Relaxed surfaces of Pb4TiZr3O12 (P21)

Miller indices refer to the conventional cell with roughly a = 5.8 Å, b = 11.7 Å, c = 8.1 Å, beta = 90.0°. A slab's termination, or an adsorbate's site, needn't be the most stable one. Unless it was free, the lattice is the bulk crystal's, which may come from another functional.

A (001) slab (48 O, 16 Pb, 4 Ti and 12 Zr atoms), relaxed in r2SCAN with the first 32 atoms held:
80
Lattice="5.8971 0 0 0 11.7547 0 0 0 31.3504" pbc="T T F"
O 1.206 3.013 13.545
O 1.569 8.78 13.528
O 4.618 9.001 13.507
Ti 0.169 1.342 13.65
O 4.237 2.867 13.572
Zr 2.972 4.467 13.632
Zr 5.804 7.29 13.638
Zr 2.922 10.233 13.63
O 1.531 0.136 13.69
O 4.477 0.184 13.747
O 4.368 5.899 13.732
O 1.401 5.899 13.854
Pb 3.397 1.469 15.525
Pb 0.258 4.16 15.545
O 5.841 1.712 15.593
O 2.681 4.236 15.69
O 3.22 10.114 15.66
Pb 2.504 7.346 15.826
O 0.06 7.589 15.758
Pb 5.642 10.038 15.806
O 4.5 0.022 17.497
O 1.532 0.021 17.618
O 1.423 6.061 17.603
Zr 0.096 1.413 17.713
Zr 2.979 4.356 17.721
O 4.369 6.013 17.661
Ti 5.732 7.219 17.701
Zr 2.928 10.345 17.719
O 4.331 2.902 17.822
O 1.283 3.123 17.843
O 1.663 8.745 17.779
O 4.695 8.891 17.806
O 3.222 9.772 7.547
O 0.126 7.594 7.727
Pb 2.461 7.572 7.739
Pb 5.469 9.899 7.668
O 4.545 11.753 9.227
O 1.436 0.076 9.327
O 4.288 5.974 9.441
Zr 2.892 10.5 9.44
Ti 5.712 7.131 9.48
O 1.319 3.068 9.573
O 1.424 5.973 9.561
Zr 5.891 1.46 9.686
O 4.359 2.96 9.666
Zr 2.908 4.343 9.655
O 1.775 8.728 9.655
O 4.748 8.877 9.682
Pb 2.523 7.387 11.354
Pb 0.163 4.198 11.539
O 0.135 7.332 11.546
Pb 5.67 9.92 11.506
O 2.701 4.483 11.588
O 3.231 10.54 11.561
O 5.774 1.448 11.667
Pb 3.275 1.385 11.894
Pb 2.625 7.262 19.456
O 0.126 7.325 19.684
O 5.766 1.454 19.804
Pb 0.231 4.043 19.844
O 2.67 4.662 19.79
Pb 5.737 10.075 19.811
O 3.199 10.361 19.763
Pb 3.378 1.509 19.997
O 4.125 2.851 21.696
O 1.152 2.999 21.668
Zr 0.01 7.337 21.665
O 1.541 8.838 21.684
Zr 2.992 10.22 21.695
O 4.477 0.096 21.789
O 4.582 8.945 21.778
O 1.613 0.097 21.91
Ti 0.188 1.253 21.871
Zr 3.008 4.622 21.91
O 4.464 5.953 22.023
O 1.355 5.875 22.124
Pb 3.44 1.695 23.612
O 5.775 1.716 23.624
Pb 0.431 4.022 23.682
O 2.679 3.894 23.803

A (001) slab (48 O, 16 Pb, 4 Ti and 12 Zr atoms), relaxed in r2SCAN with the first 40 atoms held:
80
Lattice="5.8971 0 0 0 11.7547 0 0 0 29.6319" pbc="T T F"
Pb 3.395 1.469 11.653
O 5.839 1.712 11.721
Pb 0.256 4.16 11.673
O 2.679 4.236 11.818
O 3.218 10.114 11.789
O 0.058 7.589 11.886
Pb 5.641 10.038 11.934
Pb 2.502 7.346 11.954
O 4.498 0.022 13.625
O 1.531 0.021 13.747
O 1.421 6.061 13.731
Zr 0.095 1.413 13.841
Zr 2.977 4.356 13.849
O 4.367 6.013 13.789
Ti 5.73 7.219 13.829
Zr 2.927 10.345 13.847
O 1.661 8.745 13.907
O 4.693 8.891 13.934
O 4.33 2.902 13.951
O 1.281 3.123 13.972
Pb 2.522 7.285 15.66
O 0.126 7.356 15.805
Pb 5.699 9.958 15.847
Pb 0.2 4.081 15.92
O 2.63 4.616 15.885
O 3.268 10.494 15.883
O 5.773 1.478 15.963
Pb 3.376 1.408 16.107
O 1.206 3.013 17.833
O 1.569 8.78 17.817
O 4.618 9.001 17.796
Ti 0.169 1.342 17.938
O 4.237 2.867 17.86
Zr 2.972 4.467 17.92
Zr 5.804 7.29 17.927
Zr 2.922 10.233 17.918
O 1.531 0.136 17.979
O 4.477 0.184 18.036
O 4.368 5.899 18.021
O 1.401 5.899 18.142
O 2.349 4.643 7.744
Pb 2.409 6.94 7.737
O 0.2 7.36 7.74
Pb 3.472 1.172 7.78
Pb 0.132 3.873 7.785
Pb 5.697 9.773 7.82
O 3.435 10.665 7.791
O 5.799 1.489 7.909
O 4.07 2.697 9.643
O 4.465 8.819 9.57
O 1.356 9.026 9.615
O 1.058 3.173 9.71
Zr 2.937 4.348 9.698
O 4.571 5.601 9.677
Zr 2.915 10.266 9.723
O 1.74 0.296 9.776
Ti 0.171 1.269 9.751
Zr 5.764 7.222 9.759
O 1.675 6.176 9.9
O 4.683 0.02 9.972
Pb 0.216 4.348 19.734
Pb 3.342 1.37 19.781
O 5.895 1.671 19.922
O 2.681 4.198 20.013
O 5.8 7.4 20.042
O 3.01 10.395 20.005
Pb 2.737 7.379 20.539
Pb 5.892 10.106 20.553
Ti 5.724 7.164 21.81
Zr 0.073 1.559 21.909
O 1.335 6.01 21.931
O 1.487 8.824 21.917
O 4.503 0.008 21.99
Zr 2.922 4.267 21.961
O 4.313 5.985 21.998
O 4.499 8.8 22.011
Zr 2.961 10.386 21.957
O 4.386 2.938 22.074
O 1.448 11.742 22.086
O 1.419 3.01 22.361

A (120) slab (72 O, 24 Pb, 6 Ti and 18 Zr atoms), relaxed in r2SCAN with the first 46 atoms held:
120
Lattice="8.1603 0 0 -0.0025 16.6516 0 0 0 27.5454" pbc="T T F"
Pb 0.131 1.394 11.342
Pb 4.043 1.409 11.438
Pb 8.029 9.356 11.704
Pb 4.116 9.453 11.72
Pb 8.008 13.21 11.663
Pb 4.302 13.267 11.692
O 4.081 7.353 13.056
O 2.167 9.363 13.161
O 6.029 9.495 13.185
O 8.077 11.308 13.216
O 0.082 2.9 13.298
O 1.985 5.137 13.293
O 4.158 11.52 13.334
O 6.231 13.352 13.336
Zr 6.123 3.219 13.402
Ti 2.026 3.32 13.401
O 6.217 5.218 13.374
Zr 6.116 7.217 13.402
O 0.014 7.587 13.36
Zr 2.042 15.574 13.371
Zr 6.113 15.657 13.446
O 6.013 0.99 13.521
O 4.001 3.017 13.511
Zr 2.045 7.291 13.486
Zr 2.036 11.411 13.536
O 1.82 13.451 13.466
O 4.077 15.227 13.506
O 2.104 0.948 13.611
Ti 6.133 11.409 13.637
O 8.144 15.531 13.74
Pb 0.151 1.34 15.196
Pb 3.857 1.369 15.252
O 1.928 3.013 15.342
O 6.339 3.143 15.442
O 6.056 7.45 15.429
O 2.147 7.36 15.47
O 6.174 11.295 15.453
O 1.942 11.376 15.535
Pb 0.129 13.869 15.505
O 5.991 15.326 15.516
Pb 4.042 13.884 15.601
O 2.129 15.35 15.648
Pb 8.009 9.033 15.826
Pb 8.03 5.179 15.867
Pb 4.117 5.276 15.882
Pb 4.303 9.09 15.855
Pb 4.141 0.914 7.488
Pb 8.123 0.941 7.493
O 6.13 1.178 8.544
O 2.051 1.029 8.579
O 4.076 2.93 8.811
O 0.031 2.904 8.946
O 4.086 11.568 8.939
O 8.071 15.902 8.949
O 6.135 9.398 8.988
O 0.009 11.58 9.026
O 4.184 15.912 9.003
O 6.164 5.217 9.063
O 2.051 13.663 9.104
Zr 6.112 3.272 9.248
O 0.121 7.213 9.157
Zr 6.117 7.466 9.221
O 2.041 9.344 9.237
Zr 6.117 11.461 9.247
O 6.124 13.769 9.246
Zr 2.077 3.23 9.275
O 2.028 5.147 9.331
O 3.981 7.226 9.281
Zr 2.058 11.561 9.342
Ti 2.032 7.613 9.389
Zr 2.043 15.544 9.373
Ti 6.134 15.491 9.459
Pb 0.12 5.627 10.88
Pb 3.952 5.723 11.099
O 2.101 2.85 11.243
O 6.048 2.907 11.181
O 1.967 7.193 11.187
O 6.221 7.274 11.16
O 6.087 11.581 11.194
O 6.164 15.731 11.231
O 2.101 11.6 11.275
O 1.969 15.887 11.28
O 4.097 3.043 16.994
O 1.753 1.008 17.182
O 8.095 7.075 17.235
O 5.963 5.271 17.348
O 6.651 1.031 17.363
O 2.29 5.195 17.371
O 0.029 15.146 17.382
O 6.418 9.284 17.515
O 4.062 10.78 17.454
O 0.019 3.448 17.561
O 4.161 7.503 17.568
Zr 1.976 11.436 17.638
Zr 6.085 15.725 17.602
Ti 2.123 15.878 17.587
Zr 2.074 3.128 17.683
Zr 6.102 3.098 17.654
O 1.513 9.343 17.679
Zr 6.121 11.489 17.692
O 5.585 13.541 17.678
Zr 2.037 7.225 17.81
Ti 6.164 7.221 17.813
O 8.119 11.857 17.783
O 2.459 13.547 17.751
O 4.015 16.079 17.786
Pb 0.192 14.054 19.408
O 1.623 15.893 19.352
Pb 7.974 0.995 19.491
O 5.695 2.455 19.465
O 2.491 2.561 19.472
O 6.488 7.384 19.482
Pb 3.984 13.371 19.534
O 6.665 15.769 19.542
O 2.577 11.468 19.614
O 5.583 11.48 19.607
O 1.605 7.403 19.661
Pb 0.042 8.928 19.746
Pb 4.078 9.797 19.671
Pb 4.016 1.136 20.056

A (011) slab (48 O, 16 Pb, 4 Ti and 12 Zr atoms), relaxed in r2SCAN with the first 30 atoms held:
80
Lattice="5.8971 0 0 0.0017 14.3096 0 0 0 28.6165" pbc="T T F"
Zr 0.095 2.322 11.837
Zr 5.804 9.48 11.841
Pb 0.2 5.7 12.023
Pb 5.642 12.974 12.055
O 4.498 1.057 12.453
O 1.531 1.126 12.553
O 4.368 8.391 12.712
O 1.401 8.46 12.811
Zr 2.972 7.158 13.446
O 0.06 10.935 13.412
Zr 2.927 0.007 13.451
O 5.773 3.586 13.542
Pb 2.504 10.774 13.606
Pb 3.376 3.611 13.701
O 1.206 5.914 14.203
O 4.237 5.809 14.309
O 1.663 13.037 14.413
O 4.695 13.172 14.352
O 3.268 1.29 15.038
Ti 0.169 4.601 15.243
Pb 0.258 7.997 15.192
Ti 5.732 11.739 15.219
Pb 5.699 0.83 15.314
O 2.681 8.142 15.268
O 1.423 10.732 15.799
O 4.369 10.726 15.874
O 1.531 3.633 15.963
O 4.477 3.705 15.984
O 5.841 6.013 16.628
O 0.128 12.978 16.764
O 0.481 0.689 7.385
O 5.424 7.946 7.464
Pb 0.523 2.859 7.994
Pb 5.409 10.08 8.14
O 3.262 10.348 8.69
O 2.591 3.169 8.755
Ti 5.81 6.931 8.861
Ti 0.133 14.138 8.883
O 1.487 6.026 9.059
O 4.442 13.273 9.208
O 4.457 5.875 9.427
O 1.499 13.117 9.49
O 5.861 1.423 9.917
Zr 2.867 4.754 10.051
O 0.143 8.392 10.056
Pb 2.672 8.591 10.113
Zr 3.042 11.895 10.066
Pb 3.25 1.409 10.174
O 4.77 10.92 10.888
O 1.195 3.84 11.079
O 1.796 10.52 11.102
O 4.128 3.437 11.178
O 2.639 6.01 11.811
O 3.219 12.914 11.967
Pb 3.387 5.869 16.483
Pb 2.541 12.884 16.517
Zr 2.95 2.229 16.803
Zr 2.952 9.415 16.822
O 1.614 0.945 17.475
O 4.71 1.284 17.5
O 1.221 8.512 17.609
O 4.334 8.268 17.659
Pb 5.751 3.177 18.388
Pb 0.086 10.296 18.431
O 2.664 10.764 18.418
Zr 5.892 7.056 18.598
Zr 0.063 14.167 18.636
O 3.137 3.243 18.698
O 1.551 6.009 19.27
O 4.326 13.293 19.382
O 4.608 5.827 19.611
O 1.299 13.009 19.76
O 0.36 1.5 19.88
Zr 2.93 4.824 19.919
Zr 2.99 11.995 19.912
O 5.715 8.587 20.033
Pb 2.433 1.648 20.689
Pb 3.887 8.597 21.183
O 3.574 10.698 21.269
O 2.448 3.714 21.429

A (110) slab (48 O, 16 Pb, 4 Ti and 12 Zr atoms), relaxed in r2SCAN with the first 31 atoms held:
80
Lattice="8.1603 0 0 -0.0012 13.151 0 0 0 25.6595" pbc="T T F"
O 8.145 2.668 11.022
Pb 8.029 9.317 11.044
Pb 4.116 9.414 11.029
O 1.927 7.096 11.233
O 6.232 0.473 11.328
O 6.338 7.251 11.286
O 1.821 0.608 11.42
Pb 0.15 5.463 11.623
Pb 3.856 5.509 11.668
O 8.077 11.647 11.861
O 4.158 11.886 11.906
Zr 2.036 11.846 12.132
Ti 6.133 11.877 12.228
O 2.167 9.785 12.425
O 6.029 9.918 12.406
O 5.992 3.036 12.771
O 2.13 3.1 12.889
O 4.081 7.846 12.961
Pb 0.131 1.65 13.221
O 0.014 8.163 13.176
Pb 4.043 1.695 13.308
Zr 6.116 7.826 13.333
Zr 2.045 7.923 13.388
O 1.985 5.818 13.888
O 6.217 5.921 13.939
O 6.174 12.343 13.987
O 1.942 12.446 14.039
O 0.082 3.697 14.601
Zr 6.123 4.033 14.598
Ti 2.026 4.129 14.565
O 4.001 3.876 14.765
O 6.018 5.453 7.636
O 0.055 10.705 7.649
O 4.05 10.657 7.672
Pb 3.833 3.524 8.059
Pb 7.488 3.996 8.119
Zr 6.139 10.377 8.081
Zr 2.046 10.327 8.181
O 6.198 8.544 8.594
O 5.718 2.439 8.708
O 2.014 8.433 8.689
O 2.463 1.927 8.869
O 0.224 6.245 9.238
Zr 6.028 6.618 9.254
O 3.984 6.555 9.484
Ti 2.014 6.741 9.474
Pb 4.072 0.104 9.795
O 2.024 11.318 9.848
O 6.191 11.289 9.766
Pb 8.048 12.936 9.852
O 2.266 4.602 10.02
O 6.285 4.652 10.255
Zr 2.027 2.639 10.701
Zr 6.097 2.679 10.789
O 4.073 2.305 10.98
O 2.139 1.948 15.225
O 6.158 8.574 15.226
Pb 0.085 10.809 15.173
Pb 3.957 10.771 15.186
O 2.09 8.506 15.281
O 6.154 1.968 15.434
Zr 6.111 0.014 15.837
O 4.117 13.034 16.058
O 8.121 13.042 16.147
Zr 2.041 0.167 16.252
O 1.861 4.346 16.464
O 6.531 4.635 16.537
O 6.098 11.099 16.5
Pb 7.77 6.475 16.65
O 2.088 11.151 16.601
Pb 0.049 2.885 16.897
Ti 6.089 9.196 16.93
O 4.159 9.226 17.045
Pb 3.548 2.892 17.069
Pb 4.042 6.707 17.062
Zr 1.93 9.125 17.2
O 8.07 9.318 17.163
O 2.113 1.304 17.823
O 6.104 7.522 17.803
O 2.308 7.501 18.186
